Relaxed structures from a DFT study of interstitial N in a stack of amorphous HfO2 between Ti3AlC(001) electrodes

They can include metastable forms and reference structures, such as a clean host or a free molecule. Learned potentials proposed many of the starting structures, and made any amorphous part.

A periodic cell (Al24C16Hf63NO126Ti56, net moment 0.6 μB), relaxed in r2SCAN:
286
Lattice="11.7866 0 0 0 11.7866 0 0.6227 -0.4848 26.7096" pbc="T T T"
Al 10.18 2.442 0.028
Ti 1.8 8.117 0.006
Al 7.42 11.066 0.019
Al 4.371 2.117 0.078
Al 1.626 10.852 0.072
Al 7.395 5.123 0.236
Al 4.531 7.976 0.172
Ti 0.046 6.651 1.819
Ti 8.933 9.573 1.773
Ti 8.919 0.788 1.931
Ti 0.048 3.688 1.935
Ti 2.971 3.657 1.876
Ti 8.959 6.683 1.946
Ti 5.925 0.699 1.962
C 1.525 2.178 1.998
C 4.472 5.112 2.037
C 10.359 5.169 1.96
Ti 2.958 6.535 2.029
C 7.453 8.092 1.962
Ti 0.085 9.582 1.988
Ti 5.981 9.56 2.005
C 4.462 10.994 1.994
C 10.372 11.047 1.987
Ti 2.972 0.662 2.07
C 7.398 2.199 2.064
Ti 8.874 3.697 2.122
C 1.535 8.072 2.079
Ti 0.063 0.712 2.191
Ti 5.91 3.622 2.156
Ti 5.97 6.598 2.2
Ti 3.053 9.484 2.201
Al 10.382 8.101 4.05
Ti 7.519 8.226 4.045
Ti 7.398 2.052 4.135
Al 4.459 2.155 4.118
Al 10.359 2.203 4.104
Ti 1.571 2.305 4.083
Ti 4.331 5.033 4.117
Al 1.51 5.111 4.094
Al 7.46 5.112 4.099
Ti 10.509 5.214 4.066
Ti 1.434 7.923 4.127
Al 4.488 8.055 4.1
Al 1.508 11.018 4.117
Al 7.418 11.039 4.085
Ti 10.223 10.988 4.078
Ti 4.596 11.068 4.108
Ti 5.946 6.596 5.968
Ti 8.907 6.625 6.043
Ti 3.044 9.506 6.036
Ti 2.976 0.692 6.143
C 1.505 2.181 6.124
Ti 5.958 3.652 6.142
C 10.373 5.157 6.14
C 7.398 8.073 6.115
Ti 11.821 9.55 6.112
C 10.33 11.029 6.148
Ti 11.735 0.77 6.158
C 7.403 2.192 6.215
Ti 8.981 3.586 6.165
C 4.48 5.108 6.213
Ti 2.97 6.536 6.196
C 1.539 8.084 6.203
Ti 5.982 9.594 6.243
C 4.456 11.005 6.211
Ti 5.895 0.728 6.322
Ti 8.789 0.653 6.32
Ti 3.08 3.563 6.332
Ti 11.911 3.741 6.294
Ti 8.845 9.561 6.251
Ti 11.858 6.618 6.373
Al 7.447 5.192 7.946
Al 4.552 7.923 7.982
Al 10.286 8.079 8.047
Al 1.442 11.092 8.018
Al 1.694 5.109 8.107
Ti 1.446 2.046 8.177
Al 4.413 2.019 8.227
Al 10.404 2.239 8.226
Ti 10.172 5.22 8.208
Ti 7.417 7.899 8.199
Ti 1.772 8.472 8.219
Ti 10.425 10.96 8.23
Al 7.313 11.079 8.231
Ti 7.401 2.407 8.285
Ti 4.836 5.045 8.305
Ti 4.19 10.908 8.325
N 11.746 0.663 8.488
O 4.113 1.128 9.934
O 1.646 5.316 9.931
Hf 11.935 6.915 9.948
O 6.739 11.196 9.959
O 1.449 2.425 10.087
O 10.618 2.632 10.054
O 10.68 5.31 10.105
Hf 3.392 6.578 10.235
O 7.41 8.096 10.239
O 4.203 10.087 10.164
O 10.209 10.765 10.218
O 7.332 2.429 10.277
O 4.744 4.975 10.625
O 1.87 8.065 10.62
Hf 11.281 0.682 10.786
Hf 6.56 6.151 10.791
Hf 9.336 8.962 10.763
O 1.394 -0.149 10.889
Hf 0.303 3.967 10.899
Hf 5.968 1.03 10.992
Hf 5.958 9.54 11.063
O 5.005 7.551 11.168
Hf 2.489 9.985 11.189
O 8.29 5.228 11.409
O 10.926 7.927 11.414
Hf 2.718 1.626 11.456
Hf 8.708 3.143 11.675
O 9.548 1.315 11.757
O 0.402 5.874 12.007
O 8.104 10.097 12.019
O 4.563 2.444 12.098
O 2.178 3.631 12.197
O 5.416 11.196 12.175
O 10.569 3.962 12.403
Hf 10.058 6.059 12.439
O 0.797 1.649 12.542
O 8.726 7.641 12.506
O 7.172 1.097 12.644
O 3.094 6.336 12.598
O 2.972 -0.05 12.738
Hf 4.144 4.319 12.71
O 11.012 11.411 12.655
O 3.68 9.214 12.758
O 1.126 9.562 12.833
O 6.191 8.706 12.925
Hf 8.991 -0.134 13.002
O 5.769 5.677 12.992
Hf 1.125 7.529 12.977
O 7.587 3.502 13.278
Hf 4.624 7.537 13.463
Hf 1.018 11.508 13.539
Hf 7.896 8.742 13.932
O 11.188 7.07 13.995
Hf 4.585 10.833 13.979
Hf 1.06 3.107 14.062
O 9.563 9.965 14.238
O 9.14 5.558 14.346
Hf 6.791 1.893 14.481
O 2.984 4.013 14.524
O 8.725 1.051 14.6
Hf 7.055 5.041 14.597
O 6.829 10.613 14.567
O 5.436 3.538 14.68
O 4.854 0.987 14.751
O 11.26 2.286 14.78
O 2.041 7.605 14.776
O 6.903 7.218 14.943
O 2.067 1.569 14.998
O 4.655 8.97 15.155
O 2.739 10.744 15.216
O 0.719 4.942 15.269
O 4.332 6.512 15.331
O 12.003 11.135 15.353
Hf 10.674 5.913 15.656
Hf 3.829 2.54 15.775
O 7.96 3.237 15.756
Hf 2.57 5.69 15.892
Hf 10.597 9.816 15.935
Hf 9.829 1.986 16.021
Hf 2.827 8.904 16.118
O 8.604 8.987 16.325
Hf 7.561 10.84 16.422
O 9.566 -0.266 16.536
O 6.81 0.931 16.459
O 10.256 4.009 16.588
O 6.627 5.261 16.645
O 11.126 7.85 16.633
Hf 5.791 7.525 16.678
Hf 1.678 0.087 16.812
O 3.486 4.331 17.006
O 9.194 6.279 17.037
O 6.168 9.664 17.242
O 1.368 9.829 17.288
O 11.527 1.061 17.364
O 2.261 2.069 17.424
Hf 8.416 4.436 17.403
O 2.012 7.102 17.354
O 4.939 2.387 17.589
O 3.666 -0.177 17.677
O 3.963 8.704 17.846
O 8.971 1.938 18.002
O 4.747 6.388 17.969
Hf 9.114 8.008 18.118
O 10.444 9.775 18.131
O 7.135 7.409 18.276
Hf 6.907 1.507 18.358
Hf 5.037 4.42 18.404
Hf 0.476 8.356 18.4
O 7.874 11.435 18.494
Hf 9.912 0.034 18.588
Hf 0.569 2.441 18.711
O 7.003 3.54 18.699
Hf 4.944 10.341 18.72
O 1.649 0.312 19.134
Hf 3.529 1.476 19.051
O 11.809 4.305 19.087
O 8.949 4.974 19.305
Hf 3.332 7.128 19.276
O 10.722 7.255 19.376
O 5.447 0.51 19.491
O 10.876 1.568 19.819
O 3.532 5.197 19.789
O 1.478 7.445 19.898
O 2.049 2.752 20.002
O 8.51 8.569 19.993
O 4.799 2.993 20.095
O 6.089 5.358 20.123
O 0.472 9.703 20.059
Hf 10.674 5.341 20.235
O 6.211 9.59 20.186
Hf 6.746 7.392 20.292
O 3.581 9.984 20.272
O 9.377 -0.362 20.643
O 7.659 1.929 20.74
Hf 7.656 4.096 20.673
O 4.698 7.629 20.69
Hf 1.857 10.989 20.931
O 3.456 0.885 21.115
Hf 9.63 1.542 21.333
O 9.675 3.69 21.43
O 8.077 6.127 21.425
Hf 8.036 10.019 21.358
Hf 4.524 4.793 21.547
Hf 11.625 8.351 21.493
Hf 5.37 1.528 21.579
O 0.837 0.747 21.809
O 11.31 6.233 21.909
Hf 4.833 9.465 21.931
Hf 1.915 2.451 21.98
O 6.181 11.32 22.068
O 6.271 3.497 22.208
O 6.872 8.402 22.262
O 9.825 8.884 22.266
O 3.733 3.144 22.5
O 0.578 3.84 22.601
O 3.048 5.647 22.624
O 1.365 7.713 22.566
O 0.655 10.107 22.6
O 5.662 6.042 22.833
O 3.204 10.563 22.756
O 10.514 1.664 23.091
Hf 7.513 6.608 23.296
O 8.356 10.696 23.282
Hf 1.115 5.825 23.406
O 4.026 8.261 23.358
Hf 10.408 3.813 23.561
O 5.136 1.348 23.654
O 8.406 4.63 23.657
Hf 12.083 0.215 23.769
O 2.173 1.524 23.887
Hf 2.083 9.018 23.917
Hf 6.88 -0.089 24.18
Hf 6.84 3.504 24.28
Hf 4.152 6.436 24.294
Hf 9.672 9.264 24.29
Hf 3.655 -0.024 24.591
O 7.718 1.749 24.601
O 4.988 4.44 24.646
O 11.29 5.307 24.584
O 5.296 10.526 24.572
Hf 3.551 2.987 24.716
O 8.425 7.686 24.682
O 11.362 8.245 24.746
O 10.692 10.925 24.674
O 2.192 7.087 24.803
O 2.234 4.529 24.858
O 1.737 10.887 24.904
O 10.332 3.083 25.364
O 11.951 1.03 25.67
Ti 10.918 4.678 26.543
Al 11.211 7.763 26.522
Ti 7.885 7.477 26.588
Ti 5.142 10.271 26.606
Ti 11.124 10.986 26.648
Ti 1.819 1.514 26.665
Ti 7.935 1.796 26.694
Al 2.093 4.604 26.703
Ti 5.381 4.695 26.678

A periodic cell (Al24C16Hf63NO126Ti56, net moment 0.7 μB), relaxed in r2SCAN:
286
Lattice="11.7866 0 0 0 11.7866 0 0.6227 -0.4848 26.7096" pbc="T T T"
Al 10.186 2.452 0.032
Ti 1.802 8.124 0.008
Al 7.425 11.08 0.018
Al 4.382 2.132 0.077
Al 1.628 10.855 0.069
Al 7.403 5.14 0.236
Al 4.538 7.988 0.168
Ti 0.052 6.666 1.821
Ti 8.943 9.591 1.774
Ti 8.92 0.801 1.93
Ti 0.055 3.705 1.927
Ti 2.981 3.666 1.877
Ti 8.968 6.702 1.949
Ti 5.93 0.716 1.957
C 1.529 2.19 1.989
C 4.482 5.128 2.027
C 10.368 5.187 1.966
Ti 2.964 6.547 2.025
C 7.463 8.112 1.969
Ti 0.091 9.596 1.99
Ti 5.99 9.578 2.001
C 4.47 11.008 1.995
C 10.376 11.062 1.999
Ti 2.971 0.668 2.061
C 7.404 2.216 2.062
Ti 8.885 3.714 2.123
C 1.541 8.084 2.084
Ti 0.057 0.733 2.197
Ti 5.924 3.645 2.162
Ti 5.98 6.621 2.196
Ti 3.063 9.492 2.199
Ti 7.414 2.065 4.133
Al 4.463 2.164 4.094
Al 10.352 2.235 4.106
Ti 1.548 2.308 4.072
Al 1.519 5.117 4.093
Ti 4.345 5.077 4.105
Al 7.481 5.15 4.08
Ti 10.518 5.231 4.074
Ti 1.439 7.933 4.133
Al 4.5 8.076 4.097
Al 10.392 8.124 4.065
Ti 7.531 8.265 4.053
Al 1.514 11.019 4.104
Ti 10.227 11.016 4.091
Ti 4.609 11.073 4.106
Al 7.429 11.063 4.097
Ti 5.993 3.682 6.045
Ti 5.96 6.618 5.957
Ti 3.048 9.519 6.037
Ti 2.964 0.67 6.095
Ti 11.77 0.81 6.107
C 1.536 2.2 6.127
Ti 8.95 3.64 6.149
Ti 8.905 6.649 6.053
C 7.412 8.11 6.12
Ti 11.837 9.589 6.13
C 7.407 2.201 6.212
Ti 3.11 3.581 6.237
C 4.507 5.13 6.208
C 10.384 5.184 6.15
Ti 2.979 6.551 6.178
C 1.537 8.097 6.212
C 4.47 11.021 6.209
C 10.357 11.079 6.167
Ti 5.875 0.778 6.337
Ti 11.881 3.721 6.304
Ti 5.983 9.607 6.255
Ti 8.86 9.616 6.287
Ti 8.84 0.715 6.368
Ti 11.881 6.614 6.41
Al 7.4 5.214 7.958
Al 4.552 7.92 7.975
Al 10.308 8.106 8.045
Al 1.474 11.105 7.989
Al 1.799 5.029 8.131
Ti 1.627 2.215 8.18
Al 10.362 2.26 8.221
Ti 10.128 5.238 8.211
Ti 7.453 7.932 8.202
Ti 1.787 8.481 8.222
Al 7.319 11.111 8.236
Al 4.416 1.98 8.268
Ti 7.374 2.452 8.29
Ti 4.694 4.857 8.285
Ti 4.194 10.899 8.325
Ti 10.384 10.93 8.273
N 3.184 3.481 8.373
O 4.077 1.066 9.939
O 1.631 5.314 9.929
Hf 11.932 6.914 9.936
O 6.719 11.193 9.956
O 1.179 2.187 10.126
O 10.492 2.645 10.056
O 10.655 5.325 10.101
O 4.2 10.053 10.147
Hf 3.384 6.562 10.225
O 7.422 8.088 10.241
O 10.203 10.799 10.237
O 7.317 2.402 10.287
O 4.749 4.968 10.626
O 1.875 8.054 10.594
Hf 6.565 6.126 10.769
Hf 9.344 8.968 10.776
Hf 11.262 0.708 10.857
Hf 0.259 3.956 10.855
O 1.346 11.568 10.942
Hf 5.947 1.011 11.013
O 5.011 7.53 11.133
Hf 5.959 9.519 11.052
Hf 2.492 9.955 11.188
Hf 2.669 1.572 11.441
O 8.283 5.235 11.428
O 10.935 7.921 11.413
Hf 8.712 3.144 11.64
O 9.555 1.337 11.85
O 0.398 5.858 11.994
O 8.094 10.089 12.018
O 4.534 2.413 12.08
O 2.151 3.582 12.116
O 5.402 11.16 12.171
O 10.583 3.954 12.383
Hf 10.062 6.056 12.441
O 8.743 7.645 12.512
O 0.801 1.589 12.606
O 3.086 6.319 12.574
O 2.975 -0.063 12.735
O 7.145 1.053 12.662
Hf 4.126 4.294 12.671
O 10.993 11.383 12.677
O 3.678 9.186 12.752
O 1.126 9.521 12.836
O 6.19 8.67 12.911
Hf 8.972 -0.155 13.028
O 5.755 5.649 12.986
Hf 1.122 7.497 12.977
O 7.589 3.473 13.267
Hf 4.622 7.51 13.458
Hf 1.02 11.454 13.542
Hf 7.885 8.724 13.935
O 11.188 7.05 13.997
Hf 4.583 10.816 13.981
Hf 1.049 3.082 14.052
O 9.14 5.539 14.342
O 9.547 9.95 14.254
Hf 6.784 1.877 14.484
O 2.973 3.998 14.483
O 8.705 1.023 14.628
Hf 7.05 5.014 14.583
O 6.819 10.587 14.567
O 5.433 3.516 14.681
O 4.847 0.966 14.751
O 11.243 2.31 14.794
O 2.045 7.582 14.772
O 6.899 7.197 14.936
O 2.064 1.563 15.022
O 4.65 8.952 15.152
O 2.724 10.725 15.202
O 0.716 4.931 15.269
O 4.33 6.495 15.323
O 11.992 11.125 15.359
Hf 10.668 5.896 15.659
Hf 3.825 2.531 15.768
O 7.956 3.225 15.758
Hf 2.562 5.678 15.881
Hf 10.589 9.804 15.946
Hf 9.818 1.977 16.032
Hf 2.82 8.887 16.117
O 8.595 8.975 16.338
Hf 7.555 10.83 16.424
O 9.561 -0.28 16.549
O 6.793 0.916 16.468
O 10.246 4.003 16.604
O 6.619 5.252 16.635
O 11.122 7.837 16.634
Hf 5.789 7.505 16.673
Hf 1.671 0.083 16.813
O 3.485 4.317 16.985
O 9.185 6.273 17.034
O 6.16 9.652 17.241
O 2.009 7.088 17.347
O 1.364 9.818 17.285
O 11.521 1.054 17.369
O 2.252 2.064 17.436
Hf 8.403 4.434 17.403
O 4.928 2.377 17.59
O 3.656 -0.186 17.673
O 3.954 8.694 17.847
O 8.963 1.924 18.009
O 4.738 6.375 17.961
Hf 9.106 7.997 18.123
O 10.441 9.762 18.138
O 7.126 7.396 18.279
Hf 6.899 1.497 18.363
Hf 5.028 4.408 18.401
Hf 0.471 8.348 18.4
O 7.867 11.422 18.5
Hf 9.906 0.025 18.596
Hf 0.563 2.436 18.715
O 6.995 3.533 18.698
Hf 4.936 10.331 18.717
O 1.644 0.303 19.14
Hf 3.521 1.467 19.053
O 11.805 4.301 19.092
O 8.942 4.97 19.305
Hf 3.326 7.117 19.271
O 10.717 7.25 19.382
O 5.437 0.5 19.492
O 10.87 1.563 19.825
O 3.527 5.186 19.785
O 1.473 7.434 19.894
O 2.043 2.746 20.007
O 8.499 8.565 19.995
O 4.796 2.985 20.096
O 6.082 5.353 20.12
O 0.47 9.695 20.061
Hf 10.668 5.335 20.238
O 6.2 9.584 20.186
Hf 6.738 7.387 20.295
O 3.574 9.981 20.274
O 9.372 -0.366 20.649
O 7.651 1.925 20.742
Hf 7.649 4.091 20.673
O 4.688 7.621 20.689
Hf 1.851 10.984 20.935
O 3.451 0.882 21.12
Hf 9.624 1.539 21.338
O 9.667 3.687 21.433
O 8.069 6.124 21.427
Hf 8.026 10.017 21.357
Hf 4.522 4.793 21.546
Hf 11.62 8.345 21.491
Hf 5.365 1.525 21.58
O 0.834 0.746 21.814
O 11.306 6.228 21.912
Hf 4.824 9.462 21.93
Hf 1.911 2.45 21.984
O 6.176 11.317 22.069
O 6.268 3.498 22.21
O 6.866 8.403 22.265
O 9.821 8.88 22.265
O 3.73 3.145 22.501
O 0.575 3.84 22.604
O 3.046 5.649 22.621
O 1.362 7.712 22.564
O 0.645 10.106 22.602
O 5.66 6.044 22.834
O 3.197 10.561 22.759
O 10.511 1.667 23.094
Hf 7.511 6.613 23.298
O 8.354 10.696 23.281
Hf 1.115 5.825 23.406
O 4.019 8.262 23.358
Hf 10.407 3.815 23.564
O 5.128 1.347 23.655
O 8.408 4.636 23.66
Hf 12.079 0.218 23.772
O 2.167 1.53 23.896
Hf 2.071 9.019 23.92
Hf 6.881 -0.086 24.179
Hf 6.843 3.512 24.281
Hf 4.147 6.436 24.292
Hf 9.676 9.266 24.285
Hf 3.652 -0.025 24.591
O 7.718 1.754 24.593
O 4.989 4.445 24.644
O 11.292 5.31 24.588
O 5.296 10.532 24.575
Hf 3.558 2.987 24.715
O 8.437 7.684 24.684
O 11.375 8.258 24.747
O 10.687 10.931 24.68
O 2.19 7.09 24.806
O 2.242 4.535 24.856
O 1.732 10.892 24.905
O 10.329 3.089 25.368
O 11.95 1.032 25.675
Ti 10.923 4.689 26.546
Al 11.219 7.778 26.524
Ti 7.895 7.491 26.591
Ti 5.143 10.282 26.607
Ti 1.824 1.525 26.656
Ti 7.944 1.81 26.69
Al 2.101 4.611 26.701
Ti 5.389 4.708 26.672
Ti 11.116 10.992 26.652

A periodic cell (Al24C16Hf63NO126Ti56, net moment 0.5 μB), relaxed in r2SCAN:
286
Lattice="11.7866 0 0 0 11.7866 0 0.6227 -0.4848 26.7096" pbc="T T T"
Al 10.188 2.449 0.027
Ti 1.805 8.121 0.003
Al 7.432 11.073 0.016
Al 4.38 2.124 0.079
Al 1.629 10.862 0.079
Al 7.4 5.132 0.235
Al 4.54 7.983 0.168
Ti 0.068 6.646 1.813
Ti 8.931 9.597 1.783
Ti 8.938 0.808 1.932
Ti 0.045 3.688 1.929
Ti 2.969 3.675 1.866
Ti 8.979 6.708 1.935
Ti 5.947 0.695 1.956
C 1.534 2.187 1.994
C 4.478 5.118 2.038
C 10.366 5.18 1.953
Ti 2.976 6.552 2.027
C 7.458 8.1 1.964
Ti 0.082 9.579 1.987
Ti 5.982 9.558 2.006
C 4.474 11.003 1.997
C 10.382 11.06 1.995
Ti 2.995 0.683 2.072
C 7.406 2.206 2.064
Ti 5.906 3.618 2.149
Ti 8.87 3.716 2.12
C 1.543 8.079 2.074
Ti 0.086 0.712 2.199
Ti 5.984 6.594 2.196
Ti 3.054 9.501 2.2
Al 10.388 8.12 4.038
Ti 7.532 8.233 4.045
Ti 7.405 2.055 4.137
Al 4.475 2.162 4.118
Al 10.359 2.229 4.099
Ti 1.586 2.329 4.075
Ti 4.334 5.035 4.119
Al 1.516 5.122 4.095
Al 7.458 5.121 4.092
Ti 10.515 5.223 4.055
Ti 1.445 7.934 4.12
Al 4.491 8.061 4.094
Al 1.53 11.028 4.109
Al 7.444 11.042 4.087
Ti 10.245 11.005 4.089
Ti 4.624 11.076 4.109
Ti 5.971 6.589 5.96
Ti 8.919 6.65 6.02
Ti 3.035 9.536 6.031
Ti 3.017 0.726 6.129
Ti 11.794 0.777 6.083
C 1.527 2.2 6.115
Ti 8.934 3.651 6.134
C 10.383 5.164 6.126
C 7.412 8.094 6.117
Ti 11.832 9.576 6.088
C 7.41 2.193 6.22
Ti 5.939 3.633 6.151
C 4.486 5.121 6.213
Ti 2.993 6.567 6.188
C 1.543 8.094 6.195
Ti 5.936 9.554 6.21
C 4.469 11.02 6.215
C 10.35 11.059 6.171
Ti 5.972 0.674 6.348
Ti 8.9 0.759 6.341
Ti 3.059 3.604 6.341
Ti 11.868 3.704 6.297
Ti 11.879 6.608 6.333
Ti 8.845 9.605 6.325
Al 7.43 5.202 7.941
Al 1.498 11.087 7.948
Al 4.555 7.929 7.994
Al 10.344 8.099 8.004
Al 1.662 5.141 8.093
Al 4.438 2.014 8.209
Ti 1.524 2.092 8.168
Al 10.385 2.278 8.224
Ti 10.149 5.29 8.19
Ti 7.462 7.971 8.191
Ti 1.753 8.473 8.212
Ti 7.404 2.429 8.294
Ti 4.82 5.039 8.312
Ti 4.211 10.921 8.327
Ti 10.366 10.917 8.26
Al 7.385 11.033 8.272
N 8.816 9.535 8.488
O 4.089 1.108 9.917
O 1.617 5.328 9.913
Hf 11.884 6.954 9.963
O 6.714 11.168 9.952
O 1.278 2.282 10.096
O 10.545 2.636 10.067
O 10.658 5.32 10.084
Hf 3.365 6.576 10.237
O 4.179 10.06 10.157
O 7.33 2.399 10.283
O 7.353 8.043 10.268
O 10.309 10.864 10.29
O 4.699 4.963 10.616
O 1.847 8.076 10.601
Hf 9.309 9.055 10.596
Hf 6.551 6.149 10.798
O 1.383 -0.171 10.903
Hf 11.294 0.741 10.909
Hf 0.265 3.987 10.863
Hf 5.953 1.013 10.998
Hf 5.934 9.512 11.062
O 4.971 7.537 11.184
Hf 2.477 9.975 11.207
Hf 2.694 1.589 11.445
O 8.277 5.215 11.388
O 10.82 7.948 11.388
Hf 8.711 3.153 11.655
O 9.552 1.346 11.852
O 0.376 5.919 11.977
O 8.113 10.072 11.993
O 4.54 2.424 12.084
O 2.15 3.614 12.135
O 5.389 11.176 12.16
O 10.584 3.979 12.384
Hf 10.024 6.091 12.43
O 8.639 7.57 12.542
O 0.817 1.615 12.586
O 3.067 6.323 12.6
O 2.972 -0.059 12.739
O 7.144 1.056 12.651
Hf 4.115 4.309 12.669
O 11.013 11.441 12.741
O 3.645 9.193 12.777
O 1.102 9.549 12.845
O 6.148 8.733 12.944
Hf 8.976 -0.161 13.017
O 5.751 5.654 12.976
Hf 1.117 7.524 12.999
O 7.581 3.478 13.267
Hf 4.61 7.517 13.469
Hf 1.039 11.486 13.59
Hf 7.878 8.716 13.915
O 11.169 7.075 13.997
Hf 4.598 10.809 13.981
Hf 1.049 3.095 14.055
O 9.532 9.947 14.249
O 9.134 5.528 14.353
Hf 6.782 1.872 14.479
O 2.974 3.99 14.498
O 8.703 1.019 14.619
Hf 7.045 5.017 14.588
O 6.805 10.624 14.566
O 4.841 0.968 14.749
O 5.437 3.516 14.695
O 11.247 2.294 14.783
O 2.035 7.592 14.79
O 6.88 7.2 14.934
O 2.053 1.552 15.011
O 4.65 8.949 15.169
O 2.731 10.728 15.215
O 0.714 4.938 15.254
O 4.325 6.489 15.326
O 12.004 11.103 15.394
Hf 10.662 5.896 15.652
Hf 3.826 2.524 15.768
O 7.961 3.222 15.754
Hf 2.563 5.676 15.887
Hf 10.578 9.794 15.937
Hf 9.817 1.974 16.022
Hf 2.826 8.891 16.131
O 8.592 8.973 16.343
Hf 7.556 10.835 16.413
O 9.563 -0.279 16.543
O 6.793 0.922 16.468
O 10.254 3.999 16.597
O 6.627 5.251 16.64
O 11.126 7.84 16.637
Hf 5.789 7.512 16.677
Hf 1.673 0.074 16.836
O 3.481 4.317 16.995
O 9.193 6.27 17.041
O 6.165 9.659 17.24
O 1.394 9.817 17.322
O 11.523 1.055 17.371
O 2.255 2.061 17.433
Hf 8.411 4.427 17.401
O 2.015 7.087 17.357
O 4.929 2.378 17.593
O 3.666 -0.184 17.682
O 3.969 8.691 17.855
O 8.966 1.928 18.004
O 4.743 6.374 17.964
Hf 9.109 7.997 18.124
O 10.447 9.764 18.134
O 7.129 7.399 18.28
Hf 6.904 1.497 18.361
Hf 5.032 4.409 18.4
Hf 0.474 8.348 18.403
O 7.871 11.425 18.496
Hf 9.91 0.025 18.589
Hf 0.564 2.44 18.711
O 6.999 3.532 18.699
Hf 4.945 10.333 18.719
O 1.647 0.302 19.14
Hf 3.527 1.47 19.054
O 11.81 4.305 19.089
O 8.948 4.962 19.305
Hf 3.329 7.117 19.274
O 10.719 7.251 19.39
O 5.444 0.503 19.499
O 10.874 1.565 19.823
O 3.531 5.186 19.789
O 1.476 7.436 19.9
O 2.045 2.745 20.003
O 8.505 8.565 19.996
O 4.8 2.986 20.1
O 6.088 5.351 20.123
O 0.469 9.694 20.066
Hf 10.671 5.335 20.238
O 6.207 9.584 20.189
Hf 6.743 7.386 20.294
O 3.58 9.981 20.276
O 9.377 -0.368 20.646
O 7.658 1.924 20.744
Hf 7.654 4.089 20.671
O 4.695 7.62 20.693
Hf 1.855 10.981 20.934
O 3.454 0.882 21.12
Hf 9.63 1.536 21.336
O 9.672 3.685 21.435
O 8.077 6.123 21.424
Hf 8.033 10.016 21.357
Hf 4.527 4.79 21.547
Hf 11.622 8.341 21.492
Hf 5.37 1.523 21.58
O 0.837 0.742 21.812
O 11.31 6.223 21.914
Hf 4.83 9.461 21.93
Hf 1.916 2.445 21.98
O 6.181 11.315 22.072
O 6.272 3.494 22.212
O 6.871 8.401 22.266
O 9.824 8.879 22.267
O 3.732 3.144 22.502
O 0.581 3.837 22.601
O 3.054 5.648 22.625
O 1.364 7.709 22.566
O 0.651 10.103 22.605
O 5.67 6.039 22.837
O 3.202 10.559 22.761
O 10.517 1.662 23.093
Hf 7.52 6.613 23.295
O 8.36 10.699 23.281
Hf 1.12 5.82 23.404
O 4.025 8.26 23.359
Hf 10.412 3.811 23.559
O 5.129 1.342 23.655
O 8.414 4.635 23.659
Hf 12.086 0.213 23.771
O 2.173 1.523 23.892
Hf 2.078 9.016 23.917
Hf 6.883 -0.088 24.18
Hf 6.847 3.515 24.28
Hf 4.156 6.436 24.292
Hf 9.678 9.267 24.286
Hf 3.658 -0.027 24.591
O 7.715 1.754 24.596
O 4.991 4.439 24.649
O 11.295 5.306 24.585
O 5.3 10.527 24.578
Hf 3.556 2.985 24.714
O 8.438 7.685 24.684
O 10.695 10.928 24.682
O 2.196 7.086 24.803
O 11.371 8.252 24.751
O 2.236 4.526 24.854
O 1.739 10.885 24.91
O 10.329 3.085 25.364
O 11.956 1.032 25.672
Ti 10.922 4.684 26.539
Al 11.215 7.769 26.525
Ti 7.894 7.482 26.588
Ti 5.147 10.278 26.61
Ti 1.825 1.516 26.662
Ti 7.945 1.808 26.69
Al 2.096 4.607 26.697
Ti 5.384 4.703 26.677
Ti 11.13 10.994 26.653
